Relaxed crystal structures

Ni(NH2SO3)2·4H2O (P-1), relaxed in r2SCAN+rVV10:
{"group": "P-1", "cell": {"a": 6.482, "b": 6.552, "c": 6.619, "alpha": 88.83, "beta": 66.83, "gamma": 67.44}, "sites": [["N", "2i", 0.3043, 0.7033, 0.8057], ["H", "2i", 0.1613, 0.8278, 0.3003], ["H", "2i", 0.1954, 0.0507, 0.2894], ["H", "2i", 0.2796, 0.6738, 0.6665], ["H", "2i", 0.2444, 0.1841, 0.6938], ["H", "2i", 0.2747, 0.5857, 0.9051], ["H", "2i", 0.2544, 0.2375, 0.9207], ["Ni", "1a", 0, 0, 0], ["S", "2i", 0.3968, 0.3489, 0.2737], ["O", "2i", 0.1054, 0.9759, 0.2567], ["O", "2i", 0.1506, 0.2178, 0.8555], ["O", "2i", 0.2545, 0.57, 0.4091], ["O", "2i", 0.3725, 0.3393, 0.0656], ["O", "2i", 0.3596, 0.1701, 0.397]]}

NiSO4·H2O (C2/c), relaxed in r2SCAN+rVV10:
{"group": "C2/c", "cell": {"a": 6.733, "b": 7.607, "c": 7.334, "beta": 117.29}, "sites": [["Ni", "4b", 0, 0.5, 0], ["S", "4e", 0, 0.1583, 0.25], ["O", "8f", 0.1715, 0.0488, 0.4089], ["O", "8f", 0.1103, 0.2724, 0.1579], ["O", "4e", 0, 0.6303, 0.25], ["H", "8f", 0.1346, 0.7064, 0.2971]]}

NiO(OH) (Cm), relaxed in r2SCAN+rVV10:
{"group": "Cm", "cell": {"a": 5.229, "b": 2.802, "c": 4.539, "beta": 105.11}, "sites": [["Ni", "2a", 0, 0, 0], ["O", "2a", 0.4009, 0, 0.2275], ["O", "2a", 0.6024, 0, 0.7814], ["H", "2a", 0.4892, 0, 0.4674]]}

Ni2O(SO4)2·9H2O (P1), relaxed in r2SCAN+rVV10:
{"group": "P1", "cell": {"a": 6.231, "b": 10.046, "c": 5.97, "alpha": 81.51, "beta": 109.87, "gamma": 105.5}, "sites": [["Ni", "1a", 0.0171, 0.0093, 0.0062], ["Ni", "1a", 0.4915, 0.496, 0.0067], ["S", "1a", 0.028, 0.2859, 0.6572], ["S", "1a", 0.9637, 0.7106, 0.3465], ["O", "1a", 0.2789, 0.1176, 0.1558], ["O", "1a", 0.7085, 0.8854, 0.8245], ["O", "1a", 0.9204, 0.1381, 0.712], ["O", "1a", 0.0786, 0.8562, 0.2897], ["O", "1a", 0.2603, 0.3254, 0.838], ["O", "1a", 0.7271, 0.6748, 0.1676], ["O", "1a", 0.8743, 0.3742, 0.6572], ["O", "1a", 0.1074, 0.6166, 0.3448], ["O", "1a", 0.052, 0.2957, 0.4165], ["O", "1a", 0.937, 0.702, 0.5855], ["O", "1a", 0.819, 0.0778, 0.1479], ["O", "1a", 0.186, 0.9237, 0.8537], ["O", "1a", 0.4727, 0.417, 0.3316], ["O", "1a", 0.5188, 0.6031, 0.6977], ["O", "1a", 0.7418, 0.398, 0.0296], ["O", "1a", 0.2453, 0.5993, 0.9766], ["O", "1a", 0.4447, 0.1359, 0.6888], ["O", "1a", 0.5519, 0.8694, 0.3386], ["H", "1a", 0.9103, 0.1462, 0.2675], ["H", "1a", 0.0869, 0.8555, 0.7371], ["H", "1a", 0.7159, 0.0044, 0.2197], ["H", "1a", 0.2865, 0.9986, 0.7763], ["H", "1a", 0.6727, 0.791, 0.8929], ["H", "1a", 0.6668, 0.8788, 0.6511], ["H", "1a", 0.3305, 0.3549, 0.3543], ["H", "1a", 0.648, 0.6102, 0.6364], ["H", "1a", 0.6062, 0.382, 0.4405], ["H", "1a", 0.3752, 0.5981, 0.5615], ["H", "1a", 0.803, 0.395, 0.8994], ["H", "1a", 0.179, 0.5978, 0.1046], ["H", "1a", 0.8583, 0.3773, 0.1796], ["H", "1a", 0.1305, 0.62, 0.8257], ["H", "1a", 0.6028, 0.1246, 0.722], ["H", "1a", 0.3863, 0.8707, 0.2933], ["H", "1a", 0.4603, 0.2055, 0.7938], ["H", "1a", 0.5554, 0.7913, 0.262]]}

Ni2O(SO4)2·9H2O (P1), relaxed in r2SCAN+rVV10:
{"group": "P1", "cell": {"a": 6.233, "b": 9.887, "c": 6.007, "alpha": 82.8, "beta": 110.52, "gamma": 105.43}, "sites": [["Ni", "1a", -0.0024, 0.0065, 0.0021], ["Ni", "1a", 0.4914, 0.4954, 0.0025], ["S", "1a", 0.0114, 0.2857, 0.6508], ["S", "1a", 0.969, 0.7137, 0.3528], ["O", "1a", 0.2525, 0.1246, 0.1595], ["O", "1a", 0.7062, 0.8824, 0.827], ["O", "1a", 0.8984, 0.1388, 0.7117], ["O", "1a", 0.0826, 0.8601, 0.2952], ["O", "1a", 0.2513, 0.3251, 0.8246], ["O", "1a", 0.7284, 0.6753, 0.1745], ["O", "1a", 0.8688, 0.3816, 0.6571], ["O", "1a", 0.1099, 0.6168, 0.351], ["O", "1a", 0.0213, 0.2882, 0.4096], ["O", "1a", 0.9454, 0.7095, 0.591], ["O", "1a", 0.818, 0.0738, 0.1423], ["O", "1a", 0.1794, 0.9343, 0.8693], ["O", "1a", 0.4591, 0.4002, 0.31], ["O", "1a", 0.523, 0.6019, 0.6967], ["O", "1a", 0.7392, 0.3968, 0.0228], ["O", "1a", 0.2529, 0.6059, 0.9812], ["O", "1a", 0.4267, 0.1312, 0.6849], ["O", "1a", 0.5588, 0.8747, 0.3463], ["H", "1a", 0.9154, 0.1471, 0.2606], ["H", "1a", 0.0849, 0.8626, 0.7505], ["H", "1a", 0.7207, -0.0001, 0.2198], ["H", "1a", 0.2827, 1.0118, 0.7938], ["H", "1a", 0.6788, 0.7861, 0.8927], ["H", "1a", 0.669, 0.8776, 0.6529], ["H", "1a", 0.3537, 0.3061, 0.2826], ["H", "1a", 0.6534, 0.6083, 0.6391], ["H", "1a", 0.6068, 0.3866, 0.4307], ["H", "1a", 0.3777, 0.595, 0.5597], ["H", "1a", 0.8023, 0.3943, 0.8948], ["H", "1a", 0.1806, 0.5941, 0.1055], ["H", "1a", 0.8497, 0.3713, 0.1741], ["H", "1a", 0.1349, 0.6238, 0.8306], ["H", "1a", 0.5889, 0.1252, 0.7216], ["H", "1a", 0.3971, 0.8858, 0.2989], ["H", "1a", 0.4349, 0.2126, 0.7663], ["H", "1a", 0.5477, 0.7912, 0.2687]]}

Ni2O(SO4)2·9H2O (P1), relaxed in HSE06+D3:
{"group": "P1", "cell": {"a": 6.223, "b": 10.066, "c": 6.032, "alpha": 82.97, "beta": 110.65, "gamma": 105.37}, "sites": [["Ni", "1a", -0.0047, 0.0042, 0.002], ["Ni", "1a", 0.4888, 0.4947, -0.0031], ["S", "1a", 0.0015, 0.2832, 0.6456], ["S", "1a", 0.9736, 0.7139, 0.3532], ["O", "1a", 0.2518, 0.1202, 0.1612], ["O", "1a", 0.7078, 0.8809, 0.8291], ["O", "1a", 0.8951, 0.1418, 0.7202], ["O", "1a", 0.0861, 0.8556, 0.2897], ["O", "1a", 0.2463, 0.3267, 0.8063], ["O", "1a", 0.7314, 0.675, 0.18], ["O", "1a", 0.86, 0.3774, 0.6522], ["O", "1a", 0.1139, 0.6185, 0.3519], ["O", "1a", -0.0016, 0.2791, 0.4024], ["O", "1a", 0.9557, 0.7132, 0.5914], ["O", "1a", 0.8192, 0.0655, 0.1478], ["O", "1a", 0.1743, 0.9381, 0.8639], ["O", "1a", 0.4543, 0.3963, 0.2993], ["O", "1a", 0.5244, 0.603, 0.6965], ["O", "1a", 0.7457, 0.4047, 0.0195], ["O", "1a", 0.2489, 0.6012, 0.9796], ["O", "1a", 0.4205, 0.1289, 0.6828], ["O", "1a", 0.5606, 0.8729, 0.3525], ["H", "1a", 0.907, 0.1418, 0.2595], ["H", "1a", 0.085, 0.8649, 0.75], ["H", "1a", 0.7217, -0.006, 0.2238], ["H", "1a", 0.2783, 1.013, 0.7905], ["H", "1a", 0.6813, 0.7873, 0.8956], ["H", "1a", 0.6673, 0.8763, 0.6559], ["H", "1a", 0.3534, 0.3036, 0.2693], ["H", "1a", 0.655, 0.6101, 0.6407], ["H", "1a", 0.6011, 0.3854, 0.4231], ["H", "1a", 0.3796, 0.5992, 0.5602], ["H", "1a", 0.7999, 0.3946, 0.89], ["H", "1a", 0.1789, 0.5918, 0.1038], ["H", "1a", 0.8443, 0.3691, 0.167], ["H", "1a", 0.1357, 0.6252, 0.8317], ["H", "1a", 0.5851, 0.129, 0.7194], ["H", "1a", 0.3969, 0.8799, 0.3056], ["H", "1a", 0.4175, 0.2121, 0.7461], ["H", "1a", 0.5555, 0.7905, 0.2811]]}

Ni2O(SO4)2·9H2O (P1), relaxed in r2SCAN+rVV10:
{"group": "P1", "cell": {"a": 6.309, "b": 10.411, "c": 5.805, "alpha": 80.64, "beta": 111.68, "gamma": 108.04}, "sites": [["Ni", "1a", 0.5104, 0.5035, 0.0094], ["Ni", "1a", -0.002, 0.0004, -0.0031], ["S", "1a", 0.0583, 0.2821, 0.6488], ["S", "1a", 0.9381, 0.7204, 0.3475], ["O", "1a", 0.7504, 0.4556, 0.0155], ["O", "1a", 0.2159, 0.5513, 0.9783], ["O", "1a", 0.3275, 0.1128, 0.1964], ["O", "1a", 0.6689, 0.8933, 0.792], ["O", "1a", 0.9597, 0.1355, 0.6868], ["O", "1a", 0.0422, 0.8664, 0.3078], ["O", "1a", 0.2978, 0.3221, 0.851], ["O", "1a", 0.6937, 0.6848, 0.1527], ["O", "1a", 0.9074, 0.3598, 0.6664], ["O", "1a", 0.0793, 0.6388, 0.319], ["O", "1a", 0.0953, 0.3094, 0.4071], ["O", "1a", 0.9098, 0.6934, 0.5921], ["O", "1a", 0.8267, 0.0963, 0.1186], ["O", "1a", 0.172, 0.9081, 0.8718], ["O", "1a", 0.5178, 0.4226, 0.351], ["O", "1a", 0.4802, 0.6102, 0.6791], ["O", "1a", 0.4504, 0.1248, 0.6915], ["O", "1a", 0.5497, 0.8851, 0.2968], ["H", "1a", 0.9236, 0.1728, 0.2244], ["H", "1a", 0.0764, 0.8304, 0.7677], ["H", "1a", 0.733, 0.0286, 0.2104], ["H", "1a", 0.2623, 0.9758, 0.7778], ["H", "1a", 0.6307, 0.7978, 0.8434], ["H", "1a", 0.3506, 0.2049, 0.1239], ["H", "1a", 0.6294, 0.8961, 0.6104], ["H", "1a", 0.3697, 0.1168, 0.3773], ["H", "1a", 0.5981, 0.615, 0.6039], ["H", "1a", 0.3678, 0.3758, 0.3814], ["H", "1a", 0.3262, 0.6123, 0.5502], ["H", "1a", 0.6506, 0.3869, 0.4628], ["H", "1a", 0.1739, 0.5822, 0.1014], ["H", "1a", 0.0704, 0.492, 0.8711], ["H", "1a", 0.3951, 0.8913, 0.1781], ["H", "1a", 0.6054, 0.1171, 0.8066], ["H", "1a", 0.5789, 0.8107, 0.2421], ["H", "1a", 0.4262, 0.1993, 0.7511]]}

Ni2O(SO4)2·9H2O (P1), relaxed in r2SCAN+rVV10:
{"group": "P1", "cell": {"a": 6.225, "b": 10.351, "c": 5.84, "alpha": 81.34, "beta": 111.63, "gamma": 107.8}, "sites": [["Ni", "1a", 0.4921, 0.5048, 0.0086], ["Ni", "1a", -0.0011, -0.0001, -0.003], ["S", "1a", 0.0571, 0.2833, 0.6524], ["S", "1a", 0.9408, 0.7186, 0.3437], ["O", "1a", 0.7363, 0.4556, 0.0216], ["O", "1a", 0.2104, 0.5578, 0.9721], ["O", "1a", 0.3326, 0.1129, 0.1979], ["O", "1a", 0.6668, 0.8914, 0.7907], ["O", "1a", 0.9556, 0.1371, 0.6913], ["O", "1a", 0.0464, 0.8645, 0.3022], ["O", "1a", 0.2969, 0.3238, 0.8601], ["O", "1a", 0.6937, 0.6833, 0.1471], ["O", "1a", 0.9041, 0.3638, 0.6623], ["O", "1a", 0.0845, 0.6351, 0.3198], ["O", "1a", 0.102, 0.3075, 0.417], ["O", "1a", 0.9105, 0.6941, 0.5848], ["O", "1a", 0.826, 0.0953, 0.1215], ["O", "1a", 0.1744, 0.9087, 0.8681], ["O", "1a", 0.5133, 0.4296, 0.3446], ["O", "1a", 0.4797, 0.6048, 0.6879], ["O", "1a", 0.453, 0.1268, 0.6895], ["O", "1a", 0.5508, 0.884, 0.2995], ["H", "1a", 0.9237, 0.1722, 0.2278], ["H", "1a", 0.0779, 0.8307, 0.7629], ["H", "1a", 0.7314, 0.0273, 0.2115], ["H", "1a", 0.2656, 0.977, 0.7764], ["H", "1a", 0.6304, 0.7954, 0.8398], ["H", "1a", 0.3602, 0.2048, 0.1257], ["H", "1a", 0.6286, 0.8941, 0.6104], ["H", "1a", 0.3741, 0.1184, 0.3772], ["H", "1a", 0.5988, 0.5993, 0.6206], ["H", "1a", 0.3655, 0.3766, 0.3786], ["H", "1a", 0.3262, 0.6066, 0.5544], ["H", "1a", 0.6518, 0.3939, 0.4433], ["H", "1a", 0.1701, 0.5797, 0.1068], ["H", "1a", 0.0631, 0.497, 0.8645], ["H", "1a", 0.3946, 0.8907, 0.1821], ["H", "1a", 0.6088, 0.1172, 0.8029], ["H", "1a", 0.5783, 0.8082, 0.2445], ["H", "1a", 0.4347, 0.2038, 0.7501]]}
